Relaxed structures from a DFT study of Fe on Sc's site at the antiphase boundary on (111) in Al3Sc (Pm-3m)

They can include metastable forms and reference structures, such as a clean host or a free molecule. Learned potentials proposed many of the starting structures, and made any amorphous part.

A guest at one site (Al90FeSc29, net moment 3 μB), relaxed in r2SCAN:
120
Lattice="8.6692 -5.0052 0 0 10.0104 0 -1.3245 -0.7647 23.8138" pbc="T T T"
Sc 5.72 -3.378 1.207
Al 1.385 -0.876 1.212
Al 4.276 -0.875 1.212
Al 7.164 -0.875 1.211
Al -0.059 1.626 1.212
Sc 2.831 1.627 1.205
Al 5.721 1.627 1.215
Al 1.387 4.129 1.211
Al 4.276 4.129 1.215
Al 7.165 4.129 1.216
Sc -0.058 6.631 1.206
Al 2.831 6.63 1.211
Al 7.161 -4.213 3.586
Sc 2.827 -1.712 3.571
Al 5.717 -1.714 3.583
Al 1.387 0.793 3.579
Al 4.272 0.794 3.584
Al 7.166 0.794 3.585
Sc -0.062 3.292 3.571
Al 2.83 3.291 3.584
Sc 5.72 3.295 3.59
Al 1.381 5.797 3.583
Al 4.277 5.798 3.585
Al -0.062 8.296 3.586
Al 4.274 -2.543 5.944
Al 7.17 -2.538 5.95
Al 2.829 -0.045 5.944
Al 1.382 2.461 5.944
Al -0.058 4.961 5.944
Al 1.394 7.467 5.95
Sc -0.069 -0.048 5.971
Sc 5.719 -0.032 5.967
Al 4.289 2.468 5.97
Al 7.158 2.463 5.971
Sc 2.838 4.957 5.967
Al 5.719 4.956 5.971
Sc 5.721 -3.346 8.315
Al 1.364 -0.88 8.331
Al 7.149 -0.851 8.328
Al 4.301 -0.848 8.328
Al -0.073 1.61 8.331
Sc 2.804 1.611 8.304
Al 1.423 4.137 8.328
Sc -0.03 6.616 8.314
Al 2.844 6.605 8.328
Al 5.72 1.663 8.382
Al 4.307 4.11 8.382
Al 7.15 4.12 8.406
Fe 5.787 3.333 10.517
Sc 2.863 -1.708 10.582
Sc -0.041 3.322 10.582
Al 1.402 0.801 10.718
Al 7.138 0.893 10.743
Al 4.35 5.723 10.744
Al 7.173 -4.248 10.768
Al 5.75 -1.694 10.773
Al 4.335 0.867 10.754
Al 2.926 3.309 10.754
Al 1.414 5.815 10.773
Al -0.085 8.324 10.768
Al 4.37 -2.485 13.06
Al 0.061 0.028 13.113
Al 2.953 0.032 13.062
Al 5.842 0.005 13.122
Al 1.511 2.529 13.062
Al 7.26 2.541 13.055
Al 0.039 5.016 13.06
Al 2.932 5.046 13.121
Al 5.837 5.006 13.056
Sc 4.423 2.546 13.195
Sc 7.272 -2.507 13.258
Sc 1.472 7.54 13.258
Al 5.826 -3.32 15.54
Al 1.508 -0.799 15.535
Sc 4.395 -0.81 15.537
Al 7.286 -0.803 15.534
Al 0.069 1.695 15.535
Al 2.948 1.695 15.509
Al 5.838 1.693 15.528
Sc 1.503 4.2 15.537
Al 4.391 4.198 15.528
Sc 7.279 4.195 15.521
Al 0.044 6.695 15.54
Al 2.955 6.7 15.534
Al 7.287 -4.142 17.913
Al 2.946 -1.643 17.913
Al 5.844 -1.643 17.915
Sc 1.511 0.865 17.894
Al 4.398 0.868 17.91
Sc 7.285 0.862 17.898
Al 0.056 3.361 17.913
Al 2.958 3.364 17.91
Al 5.832 3.359 17.91
Al 1.505 5.872 17.915
Sc 4.396 5.867 17.898
Al 0.063 8.37 17.913
Al 4.399 -2.47 20.278
Sc 7.289 -2.473 20.294
Al 0.059 0.027 20.278
Al 2.956 0.028 20.277
Al 5.841 0.029 20.28
Al 1.509 2.535 20.277
Sc 4.398 2.532 20.295
Al 7.287 2.534 20.277
Al 0.067 5.034 20.278
Al 2.951 5.033 20.28
Al 5.845 5.033 20.277
Sc 1.51 7.538 20.294
Al 5.841 -3.309 22.653
Al 1.507 -0.806 22.652
Sc 4.396 -0.805 22.656
Al 7.287 -0.805 22.652
Al 0.062 1.696 22.652
Al 2.952 1.697 22.654
Al 5.841 1.697 22.654
Sc 1.507 4.199 22.656
Al 4.397 4.199 22.654
Sc 7.286 4.199 22.655
Al 0.061 6.702 22.653
Al 2.952 6.702 22.652

A guest at one site (Al90FeSc29, net moment 3 μB), relaxed in r2SCAN:
120
Lattice="8.6692 -5.0052 0 0 10.0104 0 -1.3245 -0.7647 23.8138" pbc="T T T"
Sc 5.721 -3.371 1.206
Al 1.387 -0.869 1.207
Al 4.276 -0.868 1.208
Al 7.167 -0.869 1.204
Al -0.058 1.634 1.207
Sc 2.831 1.634 1.221
Al 5.72 1.636 1.207
Al 1.386 4.136 1.208
Al 4.277 4.135 1.207
Al 7.165 4.136 1.205
Sc -0.059 6.639 1.206
Al 2.831 6.64 1.204
Al 7.16 -4.205 3.578
Sc 2.83 -1.7 3.565
Al 5.72 -1.708 3.577
Al 1.39 0.802 3.589
Al 4.269 0.801 3.591
Al 7.169 0.801 3.576
Sc -0.056 3.3 3.565
Al 2.829 3.295 3.591
Sc 5.714 3.298 3.57
Al 1.381 5.807 3.577
Al 4.279 5.807 3.576
Al -0.061 8.302 3.578
Al 4.271 -2.521 5.945
Al 7.189 -2.534 5.949
Sc -0.082 -0.048 5.939
Sc 5.746 -0.049 5.94
Al 7.151 2.467 5.949
Al -0.048 4.958 5.945
Sc 2.831 4.999 5.94
Al 5.712 4.959 5.949
Al 1.4 7.492 5.949
Al 2.834 -0.001 5.978
Al 1.416 2.454 5.978
Al 4.247 2.451 5.993
Fe 2.829 1.633 8.195
Sc 5.725 -3.37 8.304
Al 7.153 -0.862 8.304
Al 1.424 -0.808 8.294
Al 4.258 -0.793 8.302
Al 0.013 1.636 8.294
Al 5.651 1.628 8.303
Al 1.443 4.083 8.302
Al 4.236 4.079 8.303
Al 7.196 4.154 8.299
Sc -0.056 6.642 8.304
Al 2.831 6.624 8.304
Sc 2.853 -1.719 10.572
Al 1.453 0.838 10.601
Sc -0.062 3.329 10.572
Sc 5.776 3.334 10.57
Al 5.74 -1.689 10.749
Al 4.277 0.839 10.696
Al 7.167 0.815 10.705
Al 2.866 3.284 10.696
Al 1.408 5.815 10.749
Al 4.29 5.799 10.705
Al 7.209 -4.181 10.757
Al -0.015 8.333 10.757
Al 2.913 0.017 13.036
Al 1.472 2.513 13.036
Al 4.365 -2.482 13.067
Al 0.05 0.028 13.1
Al 5.821 0.027 13.114
Al 7.258 2.517 13.069
Al 0.034 5.021 13.067
Al 2.935 5.027 13.114
Al 5.809 5.026 13.069
Sc 4.363 2.518 13.238
Sc 7.256 -2.482 13.269
Sc 1.479 7.524 13.269
Al 5.821 -3.313 15.548
Al 1.504 -0.798 15.543
Sc 4.387 -0.802 15.534
Al 7.281 -0.793 15.541
Al 0.061 1.701 15.543
Al 2.937 1.695 15.541
Al 5.841 1.699 15.534
Sc 1.5 4.2 15.534
Al 4.392 4.208 15.534
Sc 7.282 4.204 15.528
Al 0.042 6.697 15.548
Al 2.954 6.701 15.541
Al 7.282 -4.135 17.916
Al 2.94 -1.64 17.913
Al 5.838 -1.635 17.918
Sc 1.506 0.869 17.907
Al 4.393 0.871 17.915
Sc 7.283 0.868 17.905
Al 0.05 3.366 17.913
Al 2.951 3.368 17.915
Al 5.827 3.364 17.908
Al 1.504 5.873 17.918
Sc 4.394 5.873 17.906
Al 0.061 8.373 17.916
Al 4.397 -2.463 20.279
Sc 7.287 -2.467 20.295
Al 0.059 0.033 20.283
Al 2.956 0.034 20.279
Al 5.839 0.033 20.282
Al 1.508 2.542 20.279
Sc 4.397 2.538 20.295
Al 7.287 2.542 20.279
Al 0.066 5.038 20.279
Al 2.949 5.039 20.282
Al 5.845 5.039 20.279
Sc 1.507 7.544 20.295
Al 5.841 -3.301 22.652
Al 1.506 -0.801 22.655
Sc 4.397 -0.799 22.652
Al 7.286 -0.801 22.652
Al 0.06 1.704 22.655
Al 2.953 1.704 22.655
Al 5.84 1.705 22.652
Sc 1.507 4.207 22.652
Al 4.397 4.204 22.652
Sc 7.285 4.205 22.653
Al 0.062 6.709 22.652
Al 2.95 6.709 22.652

A guest at one site (Al90FeSc29, net moment 3.3 μB), relaxed in r2SCAN:
120
Lattice="8.6692 -5.0052 0 0 10.0104 0 -1.3245 -0.7647 23.8138" pbc="T T T"
Sc 5.719 -3.371 1.219
Al 1.381 -0.866 1.237
Al 4.273 -0.867 1.219
Al 7.161 -0.867 1.218
Al -0.063 1.634 1.237
Sc 2.824 1.634 1.22
Al 5.717 1.635 1.219
Al 1.383 4.139 1.219
Al 4.271 4.138 1.219
Al 7.163 4.139 1.238
Sc -0.063 6.644 1.219
Al 2.827 6.64 1.218
Al 7.191 -4.222 3.642
Sc 2.852 -1.718 3.563
Al 5.727 -1.718 3.594
Al 1.348 0.782 3.641
Al 4.25 0.797 3.594
Al 7.167 0.819 3.592
Sc -0.065 3.335 3.563
Al 2.812 3.287 3.594
Sc 5.688 3.288 3.563
Al 1.372 5.825 3.594
Al 4.289 5.803 3.592
Al -0.064 8.344 3.642
Al 7.202 -2.589 5.937
Al 4.272 -2.536 5.935
Al 2.76 -0.034 5.933
Sc 5.715 -0.034 5.944
Al 1.347 2.413 5.933
Al 4.279 2.474 5.94
Al 7.193 2.524 5.933
Al -0.064 4.974 5.935
Sc 2.825 4.972 5.944
Al 5.779 4.974 5.933
Al 1.355 7.537 5.937
Fe -0.08 -0.041 5.968
Al 1.346 -0.842 8.24
Al -0.059 1.593 8.241
Al 7.204 4.163 8.235
Sc 5.692 -3.355 8.314
Al 4.275 -0.853 8.283
Al 7.157 -0.878 8.287
Al 5.726 1.636 8.284
Sc 2.854 1.652 8.313
Al 1.396 4.135 8.283
Al 4.276 4.147 8.284
Sc -0.062 6.613 8.314
Al 2.814 6.643 8.287
Sc 2.838 -1.683 10.56
Sc -0.041 3.304 10.56
Sc 5.745 3.32 10.554
Al 1.385 0.803 10.699
Al 7.173 0.805 10.723
Al 4.28 5.815 10.723
Al 7.187 -4.194 10.767
Al 5.738 -1.688 10.774
Al 4.295 0.816 10.775
Al 2.851 3.317 10.775
Al 1.405 5.819 10.774
Al -0.042 8.326 10.767
Al 4.365 -2.475 13.078
Al 0.051 0.033 13.14
Al 2.926 0.019 13.078
Al 5.824 0.028 13.139
Al 1.477 2.53 13.078
Al 7.257 2.528 13.076
Al 0.036 5.023 13.078
Al 2.934 5.035 13.139
Al 5.815 5.026 13.076
Sc 7.261 -2.478 13.277
Sc 4.372 2.528 13.275
Sc 1.481 7.532 13.277
Al 5.818 -3.311 15.557
Al 1.5 -0.793 15.556
Sc 4.388 -0.801 15.556
Al 7.28 -0.793 15.555
Al 0.06 1.701 15.556
Al 2.929 1.694 15.555
Al 5.841 1.7 15.554
Sc 1.498 4.205 15.556
Al 4.39 4.213 15.554
Sc 7.276 4.204 15.556
Al 0.039 6.699 15.557
Al 2.95 6.706 15.555
Al 7.281 -4.133 17.934
Al 2.938 -1.638 17.931
Al 5.839 -1.634 17.933
Sc 1.503 0.871 17.92
Al 4.392 0.873 17.934
Sc 7.282 0.87 17.917
Al 0.048 3.368 17.931
Al 2.949 3.372 17.934
Al 5.826 3.367 17.931
Al 1.502 5.878 17.933
Sc 4.392 5.876 17.917
Al 0.059 8.377 17.934
Al 4.394 -2.462 20.294
Sc 7.285 -2.464 20.309
Al 0.057 0.036 20.301
Al 2.952 0.037 20.295
Al 5.836 0.036 20.297
Al 1.505 2.543 20.295
Sc 4.394 2.54 20.31
Al 7.284 2.542 20.298
Al 0.062 5.041 20.294
Al 2.946 5.041 20.297
Al 5.841 5.042 20.298
Sc 1.505 7.546 20.309
Al 5.838 -3.3 22.666
Al 1.502 -0.798 22.666
Sc 4.393 -0.798 22.67
Al 7.282 -0.797 22.663
Al 0.058 1.705 22.666
Al 2.948 1.705 22.662
Al 5.838 1.705 22.665
Sc 1.503 4.208 22.67
Al 4.392 4.208 22.665
Sc 7.282 4.207 22.69
Al 0.058 6.711 22.666
Al 2.948 6.71 22.663

A guest at one site (Al90FeSc29, net moment 3 μB), relaxed in r2SCAN:
120
Lattice="8.6692 -5.0052 0 0 10.0104 0 -1.3245 -0.7647 23.8138" pbc="T T T"
Sc 5.725 -3.342 1.2
Al 1.376 -0.873 1.218
Al 4.282 -0.856 1.218
Al 7.167 -0.856 1.218
Al -0.065 1.623 1.218
Sc 2.809 1.618 1.201
Al 1.403 4.131 1.218
Sc -0.029 6.623 1.199
Al 2.845 6.63 1.218
Al 5.725 1.671 1.268
Al 4.313 4.117 1.268
Al 7.137 4.117 1.27
Al 7.131 -4.264 3.567
Sc 2.832 -1.705 3.553
Al 5.723 -1.712 3.569
Al 1.393 0.801 3.566
Al 4.308 0.853 3.568
Al 7.137 0.858 3.566
Sc -0.057 3.3 3.553
Al 2.896 3.299 3.568
Fe 5.709 3.292 3.551
Al 4.315 5.746 3.566
Al 1.382 5.807 3.568
Al -0.124 8.303 3.567
Al 4.281 -2.552 5.909
Al 7.175 -2.548 5.912
Sc 5.724 -0.068 5.936
Sc -0.027 -0.019 5.936
Al 2.847 -0.027 5.908
Al 1.403 2.474 5.908
Al 4.321 2.491 5.862
Al 7.137 2.49 5.857
Al 5.728 4.931 5.857
Al -0.067 4.979 5.909
Sc 2.806 4.985 5.936
Al 1.384 7.482 5.912
Sc 5.728 -3.372 8.291
Al 1.386 -0.868 8.289
Al 4.298 -0.86 8.286
Al 7.166 -0.866 8.288
Al -0.056 1.629 8.289
Sc 2.84 1.636 8.289
Al 5.725 1.632 8.268
Al 1.407 4.147 8.286
Al 4.278 4.137 8.268
Al 7.184 4.144 8.263
Sc -0.053 6.642 8.291
Al 2.836 6.634 8.288
Sc 5.746 3.315 10.54
Sc 2.858 -1.691 10.56
Sc -0.033 3.316 10.56
Al 1.405 0.808 10.716
Al 7.181 0.808 10.71
Al 4.293 5.81 10.711
Al 7.193 -4.19 10.765
Al 5.751 -1.692 10.768
Al 4.306 0.817 10.765
Al 2.863 3.316 10.765
Al 1.413 5.822 10.768
Al -0.029 8.319 10.765
Al 4.376 -2.481 13.071
Al 0.053 0.027 13.126
Al 2.936 0.018 13.07
Al 5.832 0.027 13.127
Al 1.486 2.529 13.07
Al 7.264 2.528 13.069
Al 0.042 5.025 13.071
Al 2.942 5.033 13.127
Al 5.824 5.022 13.069
Sc 7.27 -2.481 13.272
Sc 4.381 2.526 13.275
Sc 1.489 7.532 13.272
Sc 4.396 -0.801 15.545
Al 7.289 -0.794 15.55
Sc 1.507 4.203 15.545
Sc 7.285 4.203 15.546
Al 2.96 6.705 15.55
Al 5.828 -3.312 15.552
Al 1.51 -0.794 15.551
Al 0.07 1.7 15.551
Al 2.939 1.694 15.554
Al 5.848 1.7 15.552
Al 4.399 4.21 15.552
Al 0.048 6.699 15.552
Al 7.29 -4.136 17.928
Al 2.946 -1.639 17.923
Al 5.845 -1.635 17.927
Sc 1.511 0.869 17.913
Al 4.4 0.869 17.932
Sc 7.291 0.869 17.911
Al 0.057 3.366 17.923
Al 2.956 3.371 17.932
Al 5.837 3.367 17.93
Al 1.51 5.875 17.927
Sc 4.401 5.875 17.911
Al 0.066 8.376 17.928
Al 4.403 -2.462 20.286
Sc 7.293 -2.466 20.306
Al 0.065 0.034 20.289
Al 2.96 0.034 20.29
Al 5.843 0.034 20.292
Al 1.513 2.541 20.29
Sc 4.402 2.538 20.33
Al 7.291 2.543 20.29
Al 0.072 5.039 20.286
Al 2.954 5.038 20.292
Al 5.85 5.038 20.29
Sc 1.514 7.544 20.306
Al 5.848 -3.301 22.66
Al 1.512 -0.8 22.659
Sc 4.401 -0.795 22.667
Al 7.291 -0.801 22.659
Al 0.066 1.704 22.659
Al 2.957 1.704 22.679
Al 5.844 1.705 22.679
Sc 1.515 4.204 22.667
Al 4.401 4.203 22.679
Sc 7.288 4.204 22.667
Al 0.068 6.709 22.66
Al 2.955 6.709 22.659

A guest at one site (Al90FeSc29, net moment 3 μB), relaxed in r2SCAN:
120
Lattice="8.6692 -5.0052 0 0 10.0104 0 -1.3245 -0.7647 23.8138" pbc="T T T"
Sc 5.725 -3.373 1.197
Al 7.17 -0.87 1.198
Al 1.423 -0.813 1.199
Al 4.246 -0.812 1.199
Al 0.01 1.633 1.199
Fe 2.835 1.633 1.187
Al 5.66 1.633 1.199
Al 1.423 4.078 1.199
Al 4.248 4.079 1.199
Al 7.17 4.136 1.2
Sc -0.055 6.638 1.197
Al 2.835 6.639 1.198
Sc 2.832 -1.735 3.547
Al 1.423 0.818 3.496
Al 4.242 0.819 3.499
Al 7.157 0.803 3.548
Sc -0.083 3.314 3.548
Al 2.833 3.259 3.499
Sc 5.748 3.315 3.548
Al 4.278 5.791 3.547
Al 7.178 -4.202 3.551
Al 5.712 -1.7 3.551
Al 1.387 5.791 3.551
Al -0.047 8.312 3.55
Al 4.278 -2.537 5.915
Al 7.177 -2.533 5.918
Sc -0.054 -0.035 5.925
Al 2.834 -0.035 5.894
Sc 5.72 -0.034 5.926
Al 1.39 2.467 5.894
Al 4.288 2.472 5.898
Al 7.167 2.468 5.915
Al -0.055 4.968 5.915
Sc 2.834 4.966 5.926
Al 5.723 4.968 5.915
Al 1.397 7.477 5.918
Sc 5.726 -3.371 8.293
Al 1.385 -0.867 8.289
Al 4.296 -0.86 8.287
Al 7.164 -0.867 8.294
Al -0.056 1.628 8.289
Sc 2.839 1.636 8.264
Al 5.725 1.628 8.289
Al 1.406 4.146 8.288
Al 4.275 4.139 8.289
Al 7.186 4.146 8.293
Sc -0.053 6.64 8.293
Al 2.834 6.633 8.294
Sc 2.855 -1.694 10.569
Sc -0.037 3.315 10.569
Sc 5.745 3.314 10.568
Al 1.4 0.806 10.703
Al 7.178 0.806 10.713
Al 4.289 5.81 10.713
Al 7.192 -4.19 10.768
Al 5.749 -1.694 10.769
Al 4.3 0.817 10.761
Al 2.859 3.311 10.761
Al 1.41 5.822 10.769
Al -0.03 8.319 10.768
Al 4.373 -2.481 13.075
Al 0.052 0.027 13.129
Al 2.931 0.017 13.072
Al 5.832 0.026 13.13
Al 1.483 2.525 13.072
Al 7.264 2.525 13.075
Al 0.041 5.023 13.075
Al 2.941 5.033 13.13
Al 5.821 5.023 13.075
Sc 7.268 -2.482 13.278
Sc 4.376 2.524 13.274
Sc 1.487 7.531 13.278
Sc 4.397 -0.802 15.546
Sc 1.506 4.205 15.546
Sc 7.286 4.204 15.547
Al 5.829 -3.312 15.557
Al 1.51 -0.796 15.558
Al 7.289 -0.795 15.554
Al 0.068 1.701 15.558
Al 2.94 1.694 15.562
Al 5.848 1.701 15.554
Al 4.399 4.209 15.554
Al 0.049 6.699 15.557
Al 2.958 6.705 15.554
Al 7.289 -4.135 17.932
Al 2.945 -1.64 17.926
Al 5.847 -1.636 17.928
Sc 1.51 0.868 17.938
Al 4.399 0.87 17.93
Sc 7.29 0.868 17.918
Al 0.055 3.365 17.926
Al 2.956 3.37 17.93
Al 5.834 3.365 17.923
Al 1.51 5.877 17.928
Sc 4.4 5.874 17.918
Al 0.066 8.375 17.932
Al 4.403 -2.465 20.291
Sc 7.297 -2.47 20.311
Al 0.066 0.034 20.31
Al 2.959 0.035 20.306
Al 5.846 0.034 20.294
Al 1.513 2.539 20.306
Sc 4.399 2.536 20.311
Al 7.292 2.54 20.29
Al 0.07 5.04 20.291
Al 2.955 5.04 20.294
Al 5.849 5.039 20.29
Sc 1.513 7.548 20.311
Al 5.858 -3.307 22.665
Al 1.51 -0.763 22.713
Sc 4.425 -0.814 22.654
Al 7.301 -0.809 22.665
Al 0.098 1.683 22.714
Al 2.923 1.684 22.713
Al 5.832 1.699 22.665
Sc 1.511 4.233 22.654
Al 4.39 4.195 22.665
Sc 7.265 4.19 22.653
Al 0.068 6.72 22.665
Al 2.953 6.721 22.665
